Relaxed structures: Fm-3m Al(111) on C2/c Pd5B2(100)

4 cells of Al(111) on 1 of Pd5B2(100), with [1-21] along [010]; the film is strained by +1.9% and −2.6% in the plane and +0.6% along its normal. The learned potential PET-MAD placed the film on the substrate, for up to three pairs of terminations. DFT then relaxed up to 6 Å on each side of the interface, with the rest of the substrate held and the rest of the film rigid, and the same atoms of each slab alone.

The interface (24 Al, 8 B and 20 Pd atoms), relaxed in r2SCAN+rVV10:
52
Lattice="4.9627 0 0 0 5.4769 0 0 0 38.4" pbc="T T F"
Pd 3.024 1.745 6.784
Pd 1.935 4.484 6.782
B 1.202 0.889 7.244
B 3.755 3.627 7.242
Pd 0.412 2.589 8.067
Pd 4.547 5.327 8.069
Pd 2.072 0.629 9.228
Pd 2.886 3.368 9.228
B 1.472 2.201 10.513
B 3.487 4.939 10.511
Pd 4.492 1.368 10.621
Pd 0.468 4.106 10.622
Pd 2.134 0.573 11.893
Pd 2.829 3.311 11.893
Pd 0.454 2.53 13.073
Pd 4.517 5.267 13.072
B 3.506 1.691 13.344
B 1.464 4.43 13.348
Pd 2.137 0.546 14.585
Pd 2.843 3.285 14.585
Pd 4.619 1.384 15.537
Pd 0.364 4.122 15.535
B 1.067 0.26 16.665
B 3.913 3.001 16.655
Pd 1.968 2.188 17.02
Pd 3.016 4.932 17.025
Pd 4.491 1.538 18.334
Pd 0.494 4.26 18.325
Al 2.082 0.68 19.12
Al 2.931 3.426 19.124
Al 0.534 2.719 20.334
Al 4.535 5.474 20.308
Al 2.289 0.059 21.963
Al 2.359 2.795 22.371
Al 4.766 1.383 22.582
Al 4.81 4.127 22.573
Al 3.958 0.015 24.823
Al 1.477 1.384 24.823
Al 3.958 2.753 24.823
Al 1.477 4.123 24.823
Al 0.65 0.015 27.132
Al 3.131 1.384 27.132
Al 0.65 2.753 27.132
Al 3.131 4.123 27.132
Al 2.277 0.01 29.434
Al 4.759 1.379 29.434
Al 2.277 2.749 29.434
Al 4.759 4.118 29.434
Al 3.914 0.003 31.759
Al 1.432 1.373 31.759
Al 3.914 2.742 31.759
Al 1.432 4.111 31.759

The slab of C2/c Pd5B2(100) alone (8 B and 20 Pd atoms), relaxed in r2SCAN+rVV10:
28
Lattice="4.9627 0 0 0 5.4769 0 0 0 25.6" pbc="T T F"
Pd 3.024 1.745 7.146
Pd 1.935 4.484 7.145
B 1.202 0.889 7.607
B 3.755 3.627 7.605
Pd 0.412 2.589 8.43
Pd 4.547 5.327 8.432
Pd 2.072 0.629 9.591
Pd 2.886 3.368 9.591
B 1.472 2.201 10.876
B 3.487 4.939 10.874
Pd 4.492 1.368 10.984
Pd 0.468 4.106 10.985
Pd 2.134 0.573 12.256
Pd 2.829 3.311 12.256
Pd 0.442 2.54 13.424
Pd 4.521 5.278 13.425
B 3.498 1.678 13.742
B 1.466 4.417 13.743
Pd 2.138 0.547 14.948
Pd 2.826 3.286 14.948
Pd 4.63 1.384 15.861
Pd 0.334 4.122 15.861
B 0.951 0.186 17.244
B 4.013 2.924 17.244
Pd 2.054 2.081 17.36
Pd 2.91 4.82 17.36
Pd 4.591 1.278 18.509
Pd 0.373 4.016 18.509

The strained slab of Fm-3m Al(111) alone (24 Al atoms), relaxed in r2SCAN+rVV10:
24
Lattice="4.9627 0 0 0 5.4769 0 0 0 25.6" pbc="T T F"
Al 0.704 0.082 7.018
Al 3.186 1.451 7.018
Al 0.704 2.82 7.018
Al 3.186 4.19 7.018
Al 2.348 0.08 9.344
Al 4.829 1.449 9.344
Al 2.348 2.818 9.344
Al 4.829 4.187 9.344
Al 3.967 0.082 11.646
Al 1.486 1.451 11.646
Al 3.967 2.82 11.646
Al 1.486 4.189 11.646
Al 0.658 0.082 13.955
Al 3.14 1.451 13.955
Al 0.658 2.82 13.955
Al 3.14 4.189 13.955
Al 2.286 0.077 16.257
Al 4.767 1.446 16.257
Al 2.286 2.816 16.257
Al 4.767 4.185 16.257
Al 3.922 0.07 18.582
Al 1.441 1.439 18.582
Al 3.922 2.808 18.582
Al 1.441 4.178 18.582

The interface (24 Al, 8 B and 20 Pd atoms), relaxed in r2SCAN+rVV10:
52
Lattice="4.9627 0 0 0 5.4769 0 0 0 38.4" pbc="T T F"
Pd 2.087 0.616 6.688
Pd 2.853 3.353 6.689
B 1.514 2.244 7.915
B 3.43 4.983 7.911
Pd 4.535 1.389 7.951
Pd 0.41 4.127 7.953
Pd 2.144 0.597 9.335
Pd 2.809 3.335 9.337
Pd 0.431 2.566 10.47
Pd 4.528 5.304 10.469
B 3.497 1.701 10.809
B 1.461 4.441 10.809
Pd 2.127 0.561 12.005
Pd 2.836 3.299 12.005
Pd 4.608 1.381 12.956
Pd 0.355 4.12 12.956
B 1.067 0.283 14.074
B 3.899 3.018 14.078
Pd 2.03 2.163 14.515
Pd 2.931 4.899 14.525
Pd 4.592 1.448 15.655
Pd 0.369 4.184 15.654
B 1.045 2.521 16.789
B 3.893 5.253 16.756
Pd 1.974 0.603 17.046
Pd 2.971 3.333 17.055
Pd 4.483 1.247 18.42
Pd 0.459 4.007 18.416
Al 2.061 2.096 19.182
Al 2.904 4.832 19.171
Al 0.528 0.059 20.432
Al 4.508 2.775 20.399
Al 2.235 2.694 22.037
Al 2.302 5.44 22.503
Al 4.702 1.374 22.674
Al 4.744 4.11 22.664
Al 3.895 0.002 24.916
Al 1.414 1.371 24.916
Al 3.895 2.74 24.916
Al 1.414 4.109 24.916
Al 0.587 0.002 27.225
Al 3.068 1.371 27.225
Al 0.587 2.74 27.225
Al 3.068 4.109 27.225
Al 4.696 1.366 29.527
Al 2.214 2.735 29.527
Al 4.696 4.104 29.527
Al 2.214 5.474 29.527
Al 1.369 1.359 31.852
Al 3.851 2.728 31.852
Al 1.369 4.098 31.852
Al 3.851 5.467 31.852

The slab of C2/c Pd5B2(100) alone (8 B and 20 Pd atoms), relaxed in r2SCAN+rVV10:
28
Lattice="4.9627 0 0 0 5.4769 0 0 0 25.6" pbc="T T F"
Pd 2.087 0.616 7.008
Pd 2.853 3.353 7.009
B 1.514 2.244 8.235
B 3.43 4.983 8.231
Pd 4.535 1.389 8.271
Pd 0.41 4.127 8.273
Pd 2.144 0.597 9.655
Pd 2.809 3.335 9.657
Pd 0.431 2.566 10.791
Pd 4.528 5.304 10.789
B 3.497 1.701 11.129
B 1.461 4.441 11.129
Pd 2.127 0.561 12.325
Pd 2.836 3.299 12.325
Pd 4.608 1.381 13.276
Pd 0.355 4.12 13.276
B 1.018 0.246 14.5
B 3.942 2.984 14.498
Pd 2.038 2.15 14.78
Pd 2.922 4.889 14.78
Pd 4.636 1.346 15.951
Pd 0.323 4.084 15.951
Pd 2.052 0.566 17.268
Pd 2.905 3.304 17.267
B 0.983 2.464 17.391
B 3.974 5.203 17.388
Pd 4.579 1.367 18.59
Pd 0.377 4.106 18.591

The interface (24 Al, 8 B and 20 Pd atoms), relaxed in r2SCAN+rVV10:
52
Lattice="4.9627 0 0 0 5.4769 0 0 0 38.4" pbc="T T F"
Pd 0.361 2.635 6.75
Pd 4.597 5.372 6.748
Pd 2.892 1.833 7.88
Pd 2.07 4.571 7.879
B 0.939 0.979 8.022
B 4.024 3.718 8.023
Pd 0.321 2.498 9.402
Pd 4.645 5.237 9.401
Pd 2.155 0.609 10.317
Pd 2.809 3.349 10.316
B 1.47 2.194 11.543
B 3.491 4.932 11.549
Pd 4.504 1.353 11.798
Pd 0.459 4.092 11.798
Pd 2.134 0.573 13.018
Pd 2.829 3.311 13.018
Pd 0.458 2.513 14.241
Pd 4.498 5.251 14.247
B 3.496 1.687 14.388
B 1.461 4.429 14.383
Pd 2.136 0.485 15.718
Pd 2.811 3.222 15.714
Pd 4.579 1.351 16.738
Pd 0.375 4.089 16.742
B 1.179 0.303 17.611
B 3.767 3.042 17.593
Pd 3 4.892 18.339
Pd 1.947 2.167 18.352
Al 4.522 1.293 19.321
Al 0.43 4.036 19.346
Al 1.991 0.627 20.38
Al 2.985 3.358 20.405
Al 4.76 0.668 22.189
Al 4.805 3.406 22.458
Al 2.263 2.003 22.645
Al 2.29 4.734 22.642
Al 1.444 0.642 24.887
Al 3.925 2.011 24.887
Al 1.444 3.38 24.887
Al 3.925 4.75 24.887
Al 3.098 0.642 27.197
Al 0.617 2.011 27.197
Al 3.098 3.38 27.197
Al 0.617 4.75 27.197
Al 4.726 0.637 29.499
Al 2.244 2.006 29.499
Al 4.726 3.376 29.499
Al 2.244 4.745 29.499
Al 1.399 0.63 31.824
Al 3.881 1.999 31.824
Al 1.399 3.369 31.824
Al 3.881 4.738 31.824

The slab of C2/c Pd5B2(100) alone (8 B and 20 Pd atoms), relaxed in r2SCAN+rVV10:
28
Lattice="4.9627 0 0 0 5.4769 0 0 0 25.6" pbc="T T F"
Pd 0.361 2.635 7.109
Pd 4.597 5.372 7.107
Pd 2.892 1.833 8.239
Pd 2.07 4.571 8.239
B 0.939 0.979 8.382
B 4.024 3.718 8.383
Pd 0.321 2.498 9.762
Pd 4.645 5.237 9.76
Pd 2.155 0.609 10.676
Pd 2.809 3.349 10.675
B 1.47 2.194 11.903
B 3.491 4.932 11.909
Pd 4.504 1.353 12.158
Pd 0.459 4.092 12.158
Pd 2.134 0.573 13.378
Pd 2.829 3.311 13.378
B 3.495 1.679 14.741
Pd 0.47 2.509 14.665
B 1.467 4.417 14.74
Pd 4.492 5.248 14.664
Pd 2.069 0.511 16.052
Pd 2.892 3.249 16.052
Pd 4.559 1.277 17.205
Pd 0.402 4.016 17.205
B 1.199 0.242 18.039
B 3.762 2.98 18.039
Pd 1.944 2.139 18.469
Pd 3.017 4.878 18.469
